Relaxed structures: I41/a CaWO4(101) on Pmc21 ScAlN2(010) [wurtzite (10-10)]

2 cells of CaWO4(101) on 4 of ScAlN2(010), with [11-1] along [100]; the film is strained by +4.7% and −3.3% in the plane and −0.1% along its normal. The learned potential PET-MAD placed the film on the substrate, for up to three pairs of terminations. DFT then relaxed up to 6 Å on each side of the interface, with the rest of the substrate held and the rest of the film rigid, and the same atoms of each slab alone.

The interface (32 Al, 16 Ca, 64 N, 64 O, 32 Sc and 16 W atoms), relaxed in r2SCAN+rVV10:
224
Lattice="-6.6435 0 0 -3.3217 -9.8678 0 0 0 56" pbc="T T F"
N -6.65 -7.006 7.343
N -3.328 -7.006 7.343
Sc -6.649 -4.965 7.317
Sc -3.327 -4.965 7.317
N -6.65 -2.072 7.343
N -3.328 -2.072 7.343
Sc -6.649 -0.031 7.317
Sc -3.327 -0.031 7.317
Al -8.311 -7.435 8.18
Al -4.989 -7.435 8.18
Al -4.989 -2.501 8.18
Al -1.668 -2.501 8.18
N -8.311 -9.357 8.324
N -4.989 -9.357 8.324
N -4.989 -4.423 8.324
N -1.667 -4.423 8.324
N -8.31 -6.898 9.994
N -4.988 -6.898 9.994
N -4.988 -1.964 9.994
N -1.666 -1.964 9.994
Al -8.309 -5.023 10.114
Al -4.988 -5.023 10.114
Al -4.988 -0.09 10.114
Al -1.666 -0.09 10.114
N -6.648 -9.559 11.019
N -3.326 -9.559 11.019
N -6.648 -4.625 11.019
N -3.326 -4.625 11.019
Sc -6.647 -7.395 11.066
Sc -3.325 -7.395 11.066
Sc -6.647 -2.461 11.066
Sc -3.325 -2.461 11.066
Sc -6.644 -9.865 13.135
Sc -3.322 -9.865 13.135
Sc -6.644 -4.931 13.135
Sc -3.322 -4.931 13.135
N -6.644 -7.093 13.183
N -3.322 -7.093 13.183
N -6.644 -2.159 13.183
N -3.322 -2.159 13.183
Al -8.304 -7.493 14.11
Al -4.983 -7.493 14.11
Al -4.983 -2.559 14.11
Al -1.661 -2.559 14.11
N -8.304 -9.371 14.229
N -4.983 -9.371 14.229
N -4.983 -4.437 14.229
N -1.661 -4.437 14.229
N -8.304 -6.904 15.882
N -4.983 -6.904 15.882
N -4.983 -1.97 15.882
N -1.661 -1.97 15.882
Al -8.304 -5.026 16
Al -4.983 -5.026 16
Al -4.983 -0.092 16
Al -1.661 -0.092 16
N -6.644 -9.56 16.928
N -3.322 -9.56 16.928
N -6.644 -4.626 16.928
N -3.322 -4.626 16.928
Sc -6.644 -7.398 16.975
Sc -3.322 -7.398 16.975
Sc -6.644 -2.464 16.975
Sc -3.322 -2.464 16.975
Sc -6.644 -9.865 19.051
Sc -3.322 -9.865 19.051
N -6.644 -7.093 19.099
N -3.322 -7.093 19.099
Sc -6.644 -4.931 19.051
Sc -3.322 -4.931 19.051
N -6.644 -2.159 19.099
N -3.322 -2.159 19.099
Al -8.304 -7.493 20.026
Al -4.983 -7.493 20.026
Al -4.983 -2.559 20.026
Al -1.661 -2.559 20.026
N -8.304 -9.371 20.145
N -4.983 -9.371 20.145
N -4.983 -4.437 20.145
N -1.661 -4.437 20.145
N -8.304 -6.904 21.797
N -4.983 -6.904 21.797
N -4.983 -1.97 21.797
N -1.661 -1.97 21.797
Al -8.304 -5.026 21.916
Al -4.983 -5.026 21.916
Al -4.983 -0.092 21.916
Al -1.661 -0.092 21.916
N -6.644 -9.56 22.843
N -3.322 -9.56 22.843
N -6.644 -4.626 22.843
N -3.322 -4.626 22.843
Sc -6.644 -7.398 22.891
Sc -3.322 -7.398 22.891
Sc -6.644 -2.464 22.891
Sc -3.322 -2.464 22.891
N -6.66 -7.09 25.005
N -3.316 -7.097 24.998
Sc -6.635 -4.926 24.969
Sc -3.316 -4.934 24.953
N -6.635 -2.16 25.013
N -3.312 -2.148 25.023
Sc -6.627 -0.004 24.955
Sc -3.34 0 24.959
Al -8.312 -7.508 25.946
Al -4.989 -7.507 25.887
Al -1.644 -2.558 25.944
Al -4.979 -2.547 25.943
N -4.981 -9.387 25.987
N -4.961 -4.423 26.037
N -1.664 -4.436 26.034
N -8.311 -9.386 26.081
N -4.98 -6.909 27.64
N -8.347 -6.922 27.737
N -4.991 -1.962 27.744
Al -8.294 -5.018 27.812
Al -4.965 -5.019 27.821
N -1.613 -1.979 27.757
Al -1.67 -0.057 27.764
Al -4.981 -0.034 27.912
N -6.63 -4.635 28.639
N -3.396 -9.503 28.742
N -6.576 -9.427 28.703
Sc -3.412 -7.452 28.747
Sc -3.311 -2.463 28.733
Sc -6.644 -7.334 28.793
N -3.296 -4.582 28.769
Sc -6.589 -2.623 28.835
O -4.785 -6.716 30.524
O -3.339 -1.636 30.728
Ca -1.316 -0.215 30.755
O -7.491 -6.912 30.97
Ca -2.834 -5.249 30.96
O -6.091 -1.995 30.991
O -7.739 -4.02 31.641
O -9.379 -9.033 31.699
W -5.96 -6.949 31.887
W -4.567 -2.057 31.947
O -5.619 -8.638 32.338
O -4.035 -3.741 32.28
O -3.544 -6.609 32.873
O -1.799 -1.601 32.896
W -2.774 -8.206 33.234
W -1.098 -3.211 33.191
O -6.105 -5.851 33.303
O -4.496 -0.953 33.359
O -6.061 -2.995 33.807
O -7.767 -7.962 33.881
O -1.996 -4.296 34.311
Ca -5.979 -9.749 34.359
O -3.669 -9.267 34.368
Ca -4.301 -4.8 34.365
Ca -7.504 -6.212 35.468
Ca -5.846 -1.278 35.486
O -3.161 -6.707 35.556
O -1.492 -1.786 35.559
O -5.693 -7.908 35.977
O -4.032 -2.974 35.977
O -5.643 -5.076 36.316
O -3.982 -0.142 36.316
W -4.084 -7.697 36.726
W -2.423 -2.764 36.726
O -3.405 -9.323 37.031
O -1.744 -4.389 37.031
O -8.018 -7.482 37.553
O -6.357 -2.549 37.553
W -7.331 -9.104 37.859
W -5.67 -4.17 37.859
O -4.108 -6.794 38.27
O -2.447 -1.86 38.27
O -5.723 -8.89 38.61
O -4.062 -3.956 38.61
O -6.575 -5.18 39.028
O -4.914 -0.246 39.028
Ca -2.233 -5.641 39.078
Ca -0.573 -0.708 39.078
Ca -5.463 -7.096 40.241
Ca -3.802 -2.162 40.241
O -7.762 -7.565 40.289
O -6.101 -2.631 40.289
O -3.635 -8.782 40.711
O -1.974 -3.848 40.711
O -3.584 -5.95 41.05
O -1.924 -1.016 41.05
W -8.669 -8.571 41.46
W -7.008 -3.637 41.46
O -6.329 -5.262 41.765
O -4.668 -0.328 41.765
O -5.96 -8.356 42.288
O -4.299 -3.422 42.288
W -3.611 -5.043 42.593
W -1.951 -0.109 42.593
O -8.693 -7.667 43.005
O -7.033 -2.733 43.005
O -3.665 -9.763 43.344
O -2.004 -4.83 43.344
O -4.531 -6.037 43.745
O -2.87 -1.103 43.745
Ca -6.837 -6.495 43.847
Ca -5.176 -1.561 43.847
Ca -3.371 -7.952 44.977
Ca -1.71 -3.018 44.977
O -5.698 -8.356 45.066
O -4.037 -3.422 45.066
O -8.244 -9.608 45.433
O -6.583 -4.674 45.433
O -8.191 -6.822 45.915
O -6.531 -1.888 45.915
W -6.629 -9.401 46.175
W -4.968 -4.467 46.175
O -4.213 -6.084 46.396
O -2.552 -1.15 46.396
O -3.777 -9.066 47.149
O -2.116 -4.132 47.149
W -8.216 -5.838 47.427
W -6.555 -0.904 47.427
O -6.604 -8.598 47.743
O -4.943 -3.664 47.743
O -6.59 -5.828 48.129
O -4.929 -0.894 48.129
Ca -4.784 -7.27 48.219
Ca -3.123 -2.337 48.219
O -2.641 -6.53 48.657
O -0.981 -1.597 48.657

The strained slab of I41/a CaWO4(101) alone (16 Ca, 64 O and 16 W atoms), relaxed in r2SCAN+rVV10:
96
Lattice="-6.6435 0 0 -3.3217 -9.8678 0 0 0 32" pbc="T T F"
O -5.11 -6.212 7.018
O -3.45 -1.278 7.018
Ca -2.952 -5.468 7.429
Ca -1.292 -0.534 7.429
O -7.799 -6.922 7.556
O -6.139 -1.988 7.556
O -9.431 -9.093 7.931
O -7.77 -4.16 7.931
W -6.17 -6.907 8.253
W -4.509 -1.973 8.253
O -5.614 -8.611 8.517
O -3.954 -3.677 8.517
O -3.525 -6.655 9.255
O -1.864 -1.721 9.255
W -9.404 -8.268 9.486
W -7.743 -3.334 9.486
O -6.176 -5.918 9.759
O -4.515 -0.984 9.759
O -7.779 -8.062 10.213
O -6.118 -3.128 10.213
O -3.69 -9.305 10.606
O -2.029 -4.371 10.606
Ca -6.014 -9.726 10.688
Ca -4.353 -4.792 10.688
Ca -7.529 -6.25 11.817
Ca -5.868 -1.317 11.817
O -3.186 -6.724 11.903
O -1.525 -1.79 11.903
O -5.72 -7.918 12.316
O -4.059 -2.984 12.316
O -5.669 -5.086 12.655
O -4.008 -0.152 12.655
W -4.11 -7.708 13.065
W -2.45 -2.774 13.065
O -3.431 -9.333 13.37
O -1.77 -4.399 13.37
O -8.044 -7.492 13.893
O -6.383 -2.559 13.893
W -7.357 -9.114 14.198
W -5.696 -4.18 14.198
O -4.135 -6.804 14.61
O -2.474 -1.87 14.61
O -5.75 -8.9 14.949
O -4.089 -3.966 14.949
Ca -2.26 -5.652 15.417
O -6.601 -5.19 15.367
Ca -0.599 -0.718 15.417
O -4.941 -0.256 15.367
O -7.788 -7.575 16.628
Ca -5.49 -7.106 16.58
O -6.128 -2.641 16.628
Ca -3.829 -2.172 16.58
O -3.662 -8.792 17.05
O -2.001 -3.858 17.05
O -3.611 -5.96 17.389
O -1.95 -1.026 17.389
W -8.696 -8.581 17.799
W -7.035 -3.647 17.799
O -6.356 -5.272 18.104
O -4.695 -0.339 18.104
O -5.986 -8.366 18.627
O -4.325 -3.432 18.627
W -3.638 -5.053 18.932
W -1.977 -0.119 18.932
O -8.72 -7.678 19.344
O -7.059 -2.744 19.344
O -3.691 -9.774 19.683
O -2.031 -4.84 19.683
O -4.558 -6.048 20.084
O -2.897 -1.114 20.084
Ca -6.864 -6.505 20.186
Ca -5.203 -1.571 20.186
Ca -3.398 -7.963 21.317
Ca -1.737 -3.029 21.317
O -5.724 -8.366 21.405
O -4.064 -3.432 21.405
O -8.271 -9.618 21.773
O -6.61 -4.684 21.773
O -8.218 -6.832 22.254
O -6.557 -1.898 22.254
W -6.656 -9.411 22.514
W -4.995 -4.477 22.514
O -4.24 -6.094 22.735
O -2.579 -1.16 22.735
O -3.804 -9.076 23.488
O -2.143 -4.142 23.488
W -8.243 -5.848 23.767
W -6.582 -0.914 23.767
O -6.631 -8.608 24.082
O -4.97 -3.675 24.082
O -6.617 -5.838 24.468
O -4.956 -0.904 24.468
Ca -4.811 -7.28 24.558
Ca -3.15 -2.347 24.558
O -2.668 -6.54 24.996
O -1.007 -1.607 24.996
